Relaxed structures: amorphous SiO2/HfO2 with an oxide layer of 75% Ho and 25% Mo

Each slab has the added oxide between SiO2 below and HfO2 above. Learned potentials melted, quenched and relaxed it. DFT then relaxed only its middle, for up to 12 steps.

A slab (Hf24Ho6Mo2O111Si24), relaxed in r2SCAN:
167
Lattice="10.5 0 0 0 10.5 0 0 0 30" pbc="T T F"
O 7.008 1.477 5.477
O 7.602 4.289 5.51
O 7.91 9.407 5.562
O 3.692 1.853 5.677
O 8.846 6.849 5.735
O 3.615 4.779 5.778
O 2.352 7.379 5.853
O 5.194 10.15 5.881
O 0.074 8.82 6.085
Si 6.789 10.482 6.121
Si 7.038 2.917 6.247
O 2.514 9.981 6.179
Si 9.007 8.393 6.288
Si 3.836 0.393 6.431
Si 3.943 3.288 6.432
Si 7.943 5.652 6.382
Si 2.973 6.073 6.6
Si 1.629 8.667 6.573
O 6.534 6.389 6.695
O 5.534 3.272 6.787
O 8.116 2.613 7.413
O 1.665 5.462 7.351
O 4.109 6.675 7.606
O 2.869 3.189 7.661
O 8.678 5.124 7.746
O 6.96 10.434 7.742
O 8.649 8.45 7.886
O 3.984 0.674 8.037
O 0.127 3.354 7.965
Si 5.672 6.67 8.026
Si 1.584 4.051 8.129
O 1.655 8.47 8.2
Si 9.042 3.619 8.261
O 6.181 8.06 8.722
Si 7.398 9.168 8.662
O 5.913 5.393 8.994
O 5.141 2.817 9.384
Si 4.253 1.396 9.46
O 8.869 3.421 9.849
O 1.542 4.42 9.784
Si 1.768 8.111 9.765
Si 5.495 4.245 10.024
O 0.625 6.944 10.016
O 3.184 7.284 10.051
O 5.258 0.341 10.212
O 2.932 1.791 10.238
O 7.883 9.349 10.173
Si 0.965 5.595 10.786
O 1.562 9.272 10.813
O 4.195 4.816 10.854
O 7.446 1.58 11.061
Si 7.933 3.104 11.141
O 6.681 4.106 11.085
Si 3.637 6.332 11.269
Si 6.141 0.725 11.511
O 10.18 5.305 11.745
Si 7.837 8.961 11.763
Ho 2.764 3.068 11.889
O 2.203 5.755 11.893
O 4.694 7.104 12.171
O 7.443 7.455 12.289
O 6.678 9.949 12.326
O 9.315 9.149 12.375
O 5.194 1.623 12.451
O 0.772 2.987 12.518
O 8.692 3.337 12.543
Ho 0.849 10.162 12.605
O 2.727 0.867 12.931
Si 10.124 4.025 12.854
Ho 9.406 7.044 13.541
Si 4.069 1.387 13.644
O 6.07 5.1 13.609
Mo 5.901 6.875 13.67
O 3.81 2.969 13.959
O 10.172 4.882 14.222
O 0.554 8.323 14.173
O 5.775 8.376 14.622
O 0.403 0.292 14.716
O 4.7 0.477 14.788
O 4.391 6.39 14.77
O 7.719 6.722 14.819
Ho 4.982 4.261 15.345
Si 0.869 9.362 15.412
O 2.15 4.66 15.632
O 7.221 0.802 15.781
O 7.132 3.974 15.788
O 2.37 9.122 15.882
Si 5.658 0.746 16.086
O 10.371 2.874 16.109
Ho 9.266 0.957 16.175
Mo 0.558 4.498 16.237
Ho 4.195 8.114 16.194
Hf 7.698 5.566 16.515
O 9.956 5.999 16.514
O 5.083 2.201 16.679
O 10.284 9.444 16.655
O 5.737 5.916 17.016
O 5.288 9.951 17.036
O 0.921 4.541 18.062
O 8.537 4.907 18.337
O 9.071 0.549 18.372
O 3.667 7.675 18.415
O 3.645 4.335 18.499
O 0.941 7.697 18.516
O 8.861 7.745 18.579
O 3.612 0.802 18.684
Hf 4.765 2.556 18.664
Hf 10.169 9.305 18.693
Hf 10.227 6.102 18.807
O 6.07 7.91 18.796
Hf 5.091 6.014 18.971
O 6.202 1.159 19.13
Hf 5.139 9.747 19.094
O 6.089 3.981 19.166
O 1.273 9.756 19.866
O 1.284 2.543 19.962
Hf 2.319 4.247 20.047
Hf 2.401 7.767 19.982
Hf 7.939 0.751 20.064
Hf 7.762 4.41 20.124
Hf 2.348 0.919 20.195
O 1.237 5.953 20.24
Hf 7.571 7.832 20.159
O 6.533 6.081 20.413
O 8.635 2.589 20.545
O 9.114 9.517 20.541
O 6.626 9.64 20.458
O 3.809 2.607 20.584
O 9.086 6.05 20.582
O 3.742 6.104 20.554
O 3.754 9.461 20.578
O 2.606 0.822 22.239
O 7.855 0.804 22.238
O 2.606 4.316 22.232
O 7.856 4.305 22.233
O 2.605 7.824 22.236
O 7.855 7.808 22.236
O 5.135 0.813 22.431
O 10.385 0.815 22.434
O 5.135 4.312 22.428
O 10.385 4.312 22.434
O 5.135 7.816 22.43
O 10.383 7.817 22.436
Hf 4.02 2.563 22.717
Hf 9.271 2.562 22.72
Hf 4.023 6.064 22.714
Hf 9.273 6.061 22.719
Hf 4.018 9.565 22.721
Hf 9.269 9.564 22.723
Hf 1.355 0.817 23.826
Hf 6.604 0.808 23.823
Hf 1.36 4.315 23.82
Hf 6.608 4.307 23.818
Hf 1.357 7.818 23.823
Hf 6.606 7.808 23.821
O 2.653 2.571 24.194
O 5.459 2.561 24.245
O 7.9 2.556 24.191
O 0.215 6.067 24.245
O 2.656 6.068 24.186
O 5.462 6.061 24.242
O 7.905 6.052 24.191
O 2.651 9.569 24.196
O 5.458 9.561 24.249
O 7.9 9.553 24.197
O 0.21 2.567 24.25
O 0.208 9.569 24.252

A slab (Hf24Ho6Mo2O111Si24), relaxed in r2SCAN:
167
Lattice="10.5 0 0 0 10.5 0 0 0 30" pbc="T T F"
O 0.666 5.363 5.383
O 9.705 2.914 5.465
O 4.953 0.424 5.824
O 2.442 7.147 5.753
O 10.183 0.298 5.892
O 7.594 1.298 5.903
O 0.193 8.203 5.99
O 2.316 9.972 5.99
Si 9.18 1.547 6.242
Si 10.303 4.247 6.199
O 4.221 5.457 6.232
Si 0.956 6.766 6.207
O 5.508 2.968 6.359
Si 6.073 1.426 6.506
O 6.653 5.391 6.497
O 4.506 8.368 6.452
Si 0.749 9.684 6.455
Si 3.874 9.891 6.527
O 9.153 5.271 6.658
Si 3.725 6.947 6.689
Si 5.353 4.503 6.876
O 0.578 3.699 7.52
Si 7.882 5.614 7.502
O 9.308 1.839 7.84
O 0.909 6.389 7.806
O 6.154 0.969 8.072
O 0.769 9.697 8.089
O 3.804 10.355 8.091
O 7.91 7.113 8.153
O 3.369 6.848 8.285
O 5.13 4.514 8.497
Si 10.492 2.656 8.616
O 7.689 4.542 8.723
Si 4.909 0.551 9.041
O 1.204 1.643 8.994
Si 2.011 6.292 8.992
Si 0.981 0.105 9.465
O 4.32 2.003 9.488
O 1.968 4.874 9.7
Si 4.848 3.495 9.798
Si 7.924 7.243 9.783
O 10.06 3.438 9.918
O 7.585 8.773 10.014
O 1.714 7.375 10.163
O 5.349 10.114 10.229
Si 7.379 4.583 10.327
O 2.269 10.268 10.434
O 10.181 0.028 10.466
O 6.91 6.166 10.479
O 9.364 6.889 10.524
O 6.254 3.466 10.567
Si 6.743 9.769 10.948
O 3.88 3.993 11.018
O 7.677 0.583 11.142
Si 2.363 4.442 11.215
O 8.463 4.275 11.451
Si 10.017 3.587 11.567
Si 9.226 0.601 11.675
Si 1.985 7.347 11.729
O 1.262 3.452 11.798
Si 2.679 10.115 11.999
Si 9.658 6.622 12.094
O 9.656 2.079 12.16
O 2.443 5.828 12.207
O 2.988 8.494 12.212
O 6.352 9.015 12.305
O 4.088 0.417 12.445
O 10.284 5.167 12.539
O 0.541 7.533 12.516
O 9.169 10.044 12.963
O 1.597 0.058 13.056
O 8.54 7.19 13.082
Hf 7.626 8.77 13.807
O 6.728 0.316 14.091
Mo 4.92 0.415 14.093
Ho 1.076 5.768 14.383
Ho 0.329 9.569 14.424
O 8.523 2.997 14.855
O 4.186 9.639 14.927
O 4.379 1.87 14.983
O 6.137 7.916 15.048
O 0.69 3.75 15.206
O 0.751 7.622 15.327
O 9.52 5.572 15.466
O 8.739 9.062 15.499
Si 9.564 3.953 15.581
O 3.678 6.485 15.685
O 10.477 0.657 15.821
Ho 8.326 1.107 15.825
Mo 5.213 7.019 16.266
O 6.306 0.526 16.549
O 6.289 5.638 16.457
Ho 9.604 7.374 16.723
Ho 1.167 2.197 16.753
Hf 4.815 1.842 17.052
O 9.531 3.416 17.151
O 3.205 3.051 17.374
O 6.112 3.082 17.636
O 5.228 7.936 17.894
O 8.41 5.912 18.239
O 8.512 0.715 18.26
O 0.583 8.268 18.279
Ho 6.628 9.89 18.319
O 4.501 0.403 18.422
Hf 6.589 4.831 18.382
O 0.997 5.675 18.445
O 8.384 8.541 18.426
O 1.082 0.674 18.45
O 1.039 3.263 18.64
O 4.616 5.395 18.596
Hf 2.743 4.533 18.856
Hf 10.069 9.942 18.881
Hf 9.833 4.45 18.968
O 7.83 3.636 19.51
Hf 0.993 7.156 19.918
Hf 4.708 7.146 19.975
Hf 8.184 7.251 20.016
Hf 8.241 1.766 20.089
Hf 1.21 1.891 20.138
O 6.515 6.063 20.114
O 2.843 6.31 20.105
O 6.496 0.848 20.157
O 9.841 6.042 20.348
Hf 4.449 0.168 20.383
O 6.331 8.622 20.428
O 3.502 8.817 20.425
O 9.957 0.702 20.465
O 2.776 3.502 20.505
O 9.951 8.593 20.542
O 10.01 3.227 20.588
O 2.777 0.876 20.723
O 1.199 2.135 22.199
O 4.702 2.133 22.194
O 8.2 2.137 22.193
O 1.208 7.386 22.18
O 4.702 7.384 22.191
O 8.201 7.386 22.184
O 1.207 4.661 22.383
O 4.705 4.66 22.384
O 8.205 4.664 22.382
O 1.205 9.915 22.377
O 4.706 9.912 22.39
O 8.203 9.914 22.384
Hf 2.955 3.545 22.677
Hf 6.455 3.547 22.673
Hf 9.953 3.549 22.678
Hf 2.954 8.798 22.669
Hf 6.455 8.798 22.675
Hf 9.954 8.801 22.663
Hf 1.204 0.88 23.779
Hf 4.705 0.883 23.779
Hf 8.204 0.885 23.777
Hf 1.207 6.138 23.767
Hf 4.706 6.131 23.774
Hf 8.206 6.136 23.769
O 6.452 2.178 24.148
O 2.949 7.429 24.144
O 6.458 7.426 24.147
O 9.956 7.432 24.134
O 2.954 2.177 24.153
O 9.948 2.181 24.155
O 2.957 4.987 24.199
O 6.455 4.985 24.197
O 9.956 4.992 24.197
O 2.951 10.235 24.198
O 6.457 10.235 24.205
O 9.957 10.237 24.195

A slab (Hf24Ho6Mo2O111Si24), relaxed in r2SCAN:
167
Lattice="10.5 0 0 0 10.5 0 0 0 30" pbc="T T F"
O 9.567 7.525 5.273
O 6.724 8.22 5.251
O 1.742 6.793 5.728
O 4.538 7.1 5.772
Si 8.147 7.855 6.041
Si 5.357 8.448 6.19
Si 0.199 6.823 6.251
O 7.968 3.675 6.421
O 10.166 5.298 6.5
Si 3.17 6.574 6.501
O 4.016 9.436 6.532
O 6.979 1.038 6.713
O 5.403 3.307 6.701
O 3.407 5.007 6.752
O 8.493 9.266 6.823
O 7.877 6.436 6.885
Si 6.842 2.643 7.049
Si 8.683 5.002 7.107
O 6.141 8.973 7.547
Si 7.304 10.127 7.534
Si 4.506 4.257 7.668
O 0.11 7.643 7.653
O 3.148 7.397 7.905
Si 3.329 9.028 7.98
O 1.824 9.548 8.23
O 5.345 5.358 8.581
O 6.963 2.756 8.659
O 3.683 3.305 8.679
O 8.854 4.557 8.68
Si 0.592 8.653 8.817
O 7.638 0.006 9.061
O 9.391 1.949 9.306
O 4.172 9.455 9.296
O 10.077 9.801 9.3
Si 8.309 3.215 9.467
Si 9.018 0.401 9.757
O 1.009 7.622 10.003
Si 5.364 5.979 10.095
Si 3.646 3.509 10.252
O 6.95 6.102 10.449
O 2.091 3.46 10.65
O 4.767 7.391 10.592
O 4.397 4.875 10.79
Si 4.524 8.985 10.823
O 4.451 2.363 11.058
O 7.919 3.378 11.054
O 9.527 6.451 11.235
O 8.616 0.129 11.312
Si 0.59 6.877 11.398
O 5.897 9.726 11.382
Si 7.972 6.541 11.648
O 3.256 9.198 11.849
O 1.426 5.577 11.871
Si 1.734 4.002 12.147
O 7.736 8.08 12.101
Si 7.407 9.687 12.056
O 0.896 8.009 12.489
Si 4.413 2.718 12.642
Si 7.445 3.781 12.579
O 0.538 3.159 12.767
O 7.648 5.389 12.771
O 5.874 3.412 13.018
O 3.159 3.722 12.986
Si 2.038 9.058 12.964
O 4.128 1.276 13.297
O 1.113 10.366 13.354
Ho 10.097 1.507 13.545
O 7.66 10.344 13.495
O 8.234 2.956 13.743
O 2.578 8.6 14.436
O 5.146 9.582 14.572
Si 4.493 0.548 14.681
O 0.207 6.102 14.665
O 5.57 1.665 15.318
O 0.562 1.444 15.482
Ho 7.268 9.686 15.469
Hf 7.125 2.983 15.63
O 8.029 7.627 15.556
Ho 1.2 9.856 15.687
O 3.288 0.582 15.79
O 8.056 1.311 16.119
O 7.866 4.862 16.145
Ho 4.077 8.171 16.159
Mo 0.681 5.84 16.266
O 2.349 6.409 16.36
O 5.793 6.621 16.593
O 0.321 4.054 16.683
O 9.531 9.885 16.67
Mo 7.523 6.562 16.866
O 5.775 9.563 17.027
Hf 1.13 2.25 17.205
Ho 4.519 1.81 17.312
O 9.832 6.504 17.286
O 2.378 8.94 17.261
Si 8.89 0.664 17.413
O 2.852 3.211 17.386
O 6.297 3.166 17.404
O 9.773 1.86 17.971
O 7.593 7.878 18.309
O 7.808 0.314 18.632
O 1.688 0.676 18.573
Ho 9.723 4.406 18.731
O 7.727 5.509 18.741
O 4.494 8.191 18.843
O 1.249 5.585 18.908
O 4.519 0.285 18.954
O 4.53 5.394 19.049
Hf 6.234 9.322 18.993
Hf 2.883 9.464 19.091
O 4.546 2.936 19.185
O 0.921 3.094 19.303
Hf 6.303 4.029 19.416
Hf 2.796 4.167 19.36
O 8.201 3.126 19.618
O 9.748 7.857 20.294
Hf 4.493 6.79 20.426
Hf 8.037 6.828 20.38
O 2.503 7.942 20.352
Hf 7.934 1.394 20.502
Hf 1.161 1.452 20.46
Hf 0.867 6.727 20.506
Hf 4.518 1.53 20.612
O 6.316 7.915 20.564
O 6.303 0.078 20.843
O 2.792 2.681 20.85
O 2.739 0.114 20.933
O 9.807 0.651 20.887
O 6.229 2.597 20.906
O 9.711 5.352 20.862
O 2.799 5.449 21.002
O 6.287 5.407 20.964
O 1.013 1.317 22.613
O 4.524 1.318 22.61
O 8.018 1.324 22.611
O 1.021 6.566 22.606
O 4.516 6.569 22.608
O 8.017 6.571 22.605
O 1.019 4.037 22.802
O 4.517 4.039 22.798
O 8.018 4.044 22.806
O 1.016 9.289 22.803
O 4.517 9.291 22.807
O 8.017 9.294 22.802
Hf 2.768 5.155 23.089
Hf 6.267 5.158 23.088
Hf 9.769 5.156 23.088
Hf 2.767 10.403 23.093
Hf 6.267 10.409 23.095
Hf 9.767 10.409 23.095
Hf 1.017 2.57 24.196
Hf 4.518 2.572 24.193
Hf 8.017 2.571 24.197
Hf 1.016 7.817 24.192
Hf 4.516 7.818 24.194
Hf 8.016 7.821 24.19
O 2.769 1.274 24.563
O 6.271 1.277 24.571
O 9.764 1.276 24.571
O 2.768 3.716 24.619
O 6.265 3.72 24.617
O 9.768 3.719 24.62
O 2.767 6.522 24.564
O 6.266 6.526 24.563
O 9.769 6.525 24.56
O 2.764 8.965 24.622
O 6.267 8.967 24.62
O 9.765 8.966 24.619

A slab (Hf24Ho6Mo2O111Si24), relaxed in r2SCAN:
167
Lattice="10.5 0 0 0 10.5 0 0 0 30" pbc="T T F"
O 8.241 4.316 5.338
O 5.349 4.508 5.471
O 0.232 5.026 5.457
O 10.277 2.437 5.86
O 2.716 5.594 5.871
O 0.695 7.567 5.928
Si 9.689 3.949 6.044
O 0.072 10.287 6.106
Si 6.854 4.629 6.153
O 8.18 1.117 6.3
Si 1.188 6.043 6.275
O 2.595 9.152 6.287
Si 3.985 4.705 6.396
O 5.634 1.477 6.52
O 3.477 3.138 6.635
Si 0.996 9.025 6.595
Si 9.772 1.103 6.658
O 6.851 6.189 6.663
O 5.046 8.304 7.099
Si 7.044 1.832 7.215
Si 4.295 1.884 7.332
O 6.988 3.467 7.304
Si 3.743 9.258 7.436
O 3.729 0.395 7.65
O 4.532 5.652 7.647
Si 5.669 6.847 7.602
O 9.613 4.097 7.671
O 0.929 5.877 7.886
O 0.747 9.041 8.205
O 9.845 1.242 8.31
O 7.288 1.22 8.711
O 4.702 2.615 8.717
Si 10.188 5.199 8.709
O 3.22 8.6 8.829
O 8.946 6.193 8.994
O 6.398 7.083 9.027
Si 1.662 8.346 9.412
Si 8.734 1.225 9.463
O 2.867 4.232 9.808
O 1.947 6.849 9.938
Si 7.764 6.797 9.874
Si 4.171 3.288 10.142
O 0.371 4.763 10.1
O 8.849 2.569 10.361
O 9.054 0.03 10.474
Si 1.87 5.321 10.46
O 8.439 8.121 10.492
O 0.68 8.901 10.635
O 5.231 4.397 10.708
O 7.445 5.721 11.01
Si 9.599 9.117 11.023
O 3.875 2.201 11.292
Si 6.347 4.826 11.782
Si 8.571 2.86 11.903
O 2.119 5.49 12.05
O 7.086 3.4 12.18
O 9.695 3.803 12.515
O 8.568 1.407 12.748
O 9.504 9.06 12.653
O 9.682 6.446 12.863
O 6.008 5.595 13.136
Ho 3.824 1.945 13.387
O 3.823 4.066 13.463
O 5.877 0.729 13.614
Si 9.893 5.001 13.579
Si 9.657 7.836 13.716
Mo 2.672 5.331 13.853
Mo 7.476 1.097 14.172
O 0.861 4.872 14.198
O 3.512 6.823 14.179
O 1.951 1.766 14.312
O 0.559 7.924 14.519
O 8.79 4.89 14.766
O 8.416 7.759 14.773
Ho 6.948 6.096 14.926
O 7.086 2.696 14.95
O 9.83 1.902 15.281
O 7.895 10.346 15.288
Si 0.866 1.349 15.427
O 0.852 10.245 15.568
O 2.798 4.961 15.733
O 4.466 2.782 15.751
Si 0.947 8.676 15.923
Si 5.991 2.963 16.239
O 6.076 7.518 16.355
Ho 9.074 3.508 16.458
O 2.335 8.196 16.536
Ho 3.88 6.79 16.556
O 6.628 4.417 16.66
Ho 8.052 8.699 16.812
O 1.369 1.961 16.894
O 0.251 4.628 17.01
O 10.277 8.351 17.012
O 6.464 1.717 17.127
Hf 2.865 3.427 17.095
O 4.165 4.812 17.796
O 3.928 2.281 18.508
O 6.998 9.851 18.498
O 9.286 3.193 18.724
O 6.873 6.736 18.849
O 9.511 6.696 18.834
O 4.293 7.078 18.777
O 1.652 10.042 18.831
O 9.595 10.058 18.807
Hf 5.726 1.207 18.931
Hf 0.195 4.981 18.902
O 4.477 10.054 18.941
Ho 0.467 1.376 18.997
Hf 5.71 5.068 19.046
O 1.785 3.623 19.078
Hf 0.452 8.396 19.106
O 6.355 3.215 19.246
O 1.578 6.451 19.171
Hf 5.742 8.442 19.29
Hf 3.247 2.915 20.349
Hf 3.009 10.162 20.347
O 7.167 1.237 20.384
Hf 8.139 3.127 20.414
Hf 8.294 6.661 20.426
Hf 3.117 6.822 20.395
Hf 8.389 10.135 20.377
O 1.957 1.418 20.595
O 4.232 4.908 20.634
O 7.169 4.985 20.669
O 1.938 8.426 20.661
O 7.186 8.445 20.72
O 4.529 1.379 20.839
O 9.635 1.411 20.832
O 9.736 4.856 20.812
O 9.759 8.386 20.82
O 4.47 8.387 20.909
O 3.318 3.143 22.502
O 8.567 3.137 22.503
O 3.317 6.638 22.502
O 8.566 6.641 22.502
O 3.316 10.137 22.501
O 8.566 10.14 22.503
O 0.597 3.138 22.698
O 5.846 3.139 22.7
O 0.595 6.634 22.699
O 5.845 6.64 22.698
O 0.593 10.137 22.699
O 5.846 10.139 22.699
Hf 4.734 1.388 22.983
Hf 9.982 1.389 22.985
Hf 4.732 4.889 22.985
Hf 9.982 4.886 22.986
Hf 4.732 8.39 22.984
Hf 9.981 8.386 22.985
Hf 2.07 3.138 24.089
Hf 7.319 3.138 24.089
Hf 2.069 6.635 24.089
Hf 7.318 6.639 24.088
Hf 2.068 10.136 24.086
Hf 7.32 10.138 24.09
O 0.924 1.388 24.512
O 3.366 1.39 24.454
O 6.174 1.388 24.514
O 8.616 1.391 24.46
O 0.923 4.886 24.515
O 3.365 4.891 24.461
O 6.172 4.89 24.513
O 8.613 4.889 24.457
O 0.925 8.386 24.509
O 3.366 8.388 24.459
O 6.175 8.391 24.512
O 8.617 8.389 24.461

A slab (Hf24Ho6Mo2O111Si24), relaxed in r2SCAN:
167
Lattice="10.5 0 0 0 10.5 0 0 0 30" pbc="T T F"
O 6.974 1.133 5.46
O 4.211 0.313 5.641
O 9.504 0.503 5.65
O 8.792 3.213 5.65
O 1.548 0.157 5.684
Si 8.408 1.641 6.048
O 10.424 8.464 6.178
Si 5.689 0.572 6.311
O 9.564 5.928 6.298
Si 0.152 10.073 6.343
Si 2.854 0.858 6.356
O 3.076 2.492 6.431
Si 8.686 4.574 6.595
O 7.142 5.053 6.577
O 6.045 9.573 6.805
Si 9.586 7.378 7.075
O 4.683 4.481 7.193
O 8.088 7.968 7.174
O 5.433 1.809 7.347
Si 4.251 2.934 7.493
Si 5.97 5.375 7.64
O 8.391 1.663 7.683
O 5.741 6.997 7.719
Si 6.633 8.383 7.717
O 2.651 0.529 7.966
O 0.504 2.255 8.021
O 0.215 10.229 7.979
O 9.149 4.119 8.089
Si 9.465 2.589 8.485
Si 1.196 0.878 8.6
O 10.138 7.206 8.608
O 3.826 2.789 9.032
O 6.43 4.784 9.076
O 6.766 9.087 9.16
O 2.382 7.763 9.306
Si 0.768 7.543 9.716
O 4.664 6.433 9.937
O 9.044 2.337 10.01
O 0.931 0.777 10.186
Si 3.689 7.671 10.29
Si 5.777 5.354 10.427
O 0.262 8.879 10.376
O 6.817 0.669 10.537
O 4.57 9.061 10.462
Si 6.156 9.644 10.532
Si 3.707 3.298 10.616
O 0.774 6.297 10.779
Si 8.207 1.426 11.022
O 2.575 4.43 11.034
O 5.076 4.06 11.115
O 6.891 6.118 11.299
Si 0.408 10.092 11.427
O 3.483 1.965 11.496
O 9.267 0.31 11.644
Si 2.016 5.821 11.704
O 3.086 7.11 11.714
O 6.599 9.153 12.042
O 7.785 2.413 12.202
O 1.863 10.353 12.179
Si 3.003 0.874 12.598
O 10.387 9.013 12.785
Si 7.127 6.287 12.904
O 4.323 10.404 12.918
O 1.637 5.77 13.283
O 8.325 7.285 13.321
O 7.345 4.78 13.407
O 5.707 7.054 13.387
Ho 8.447 9.474 13.381
Mo 5.151 8.859 13.55
Si 7.517 3.172 13.588
O 2.501 1.586 13.947
Ho 0.048 7.244 14.24
O 6.308 2.451 14.326
O 8.925 3.049 14.457
O 3.725 8.391 14.524
O 6.26 9.458 14.699
Ho 3.101 5.804 15.034
O 5.346 5.077 15.209
O 9.457 5.546 15.284
O 9.623 9.155 15.329
O 3.188 3.761 15.645
Hf 2.162 2.121 15.805
O 1.438 6.907 15.906
Ho 5.342 3.025 16.045
Mo 9.282 3.979 16.051
O 0.464 3.41 16.238
O 0.591 0.76 16.318
O 8.304 0.669 16.389
Si 9.711 10.352 16.398
O 3.85 1.156 16.454
Si 5.782 5.94 16.469
O 7.245 6.539 16.558
O 4.475 6.954 16.633
O 7.689 3.392 16.739
Ho 3.584 9.092 16.656
O 5.564 4.928 17.827
O 5.164 9.841 17.946
O 9.394 4.994 17.958
O 9.861 10.096 18.035
Ho 0.789 6.41 18.073
Hf 7.744 1.334 18.218
O 5.844 2.176 18.213
O 2.605 5.152 18.215
O 2.393 10.328 18.233
O 2.354 2.379 18.252
O 9.412 7.621 18.26
O 2.651 7.824 18.256
O 9.525 2.262 18.421
Hf 7.831 6.474 18.502
Hf 4.082 1.062 18.596
Hf 0.733 1.098 18.685
O 5.974 7.356 18.712
Hf 4.128 6.393 18.75
O 7.588 10.207 19.397
Hf 5.925 3.727 19.777
Hf 9.458 3.817 19.775
Hf 2.396 3.854 19.775
O 7.62 4.937 19.842
Hf 5.886 9.045 19.766
Hf 9.493 8.952 19.777
O 0.644 4.923 19.863
Hf 2.391 9.051 19.889
O 4.273 4.929 20.143
O 4.178 2.438 20.189
O 7.62 2.438 20.172
O 0.713 7.729 20.178
O 0.663 10.269 20.17
O 4.162 10.255 20.177
O 0.729 2.45 20.274
O 4.086 7.716 20.324
O 7.811 7.768 20.28
O 2.43 3.603 21.919
O 5.941 3.601 21.922
O 9.437 3.603 21.922
O 2.433 8.851 21.914
O 5.941 8.851 21.916
O 9.436 8.852 21.915
O 2.432 1.074 22.114
O 5.938 1.073 22.111
O 9.434 1.075 22.116
O 2.436 6.323 22.114
O 5.934 6.322 22.11
O 9.433 6.322 22.115
Hf 0.683 2.19 22.405
Hf 4.184 2.188 22.398
Hf 7.686 2.192 22.403
Hf 0.683 7.437 22.396
Hf 4.185 7.438 22.399
Hf 7.685 7.439 22.397
Hf 2.433 4.851 23.506
Hf 5.934 4.854 23.505
Hf 9.434 4.852 23.508
Hf 2.433 10.099 23.501
Hf 5.936 10.102 23.501
Hf 9.434 10.099 23.502
O 0.683 0.745 23.932
O 4.185 0.747 23.924
O 7.684 0.749 23.93
O 0.686 3.556 23.882
O 4.181 3.556 23.87
O 7.689 3.557 23.88
O 0.683 5.999 23.929
O 4.186 5.999 23.932
O 7.68 6 23.929
O 0.687 8.802 23.871
O 4.185 8.806 23.869
O 7.687 8.806 23.872
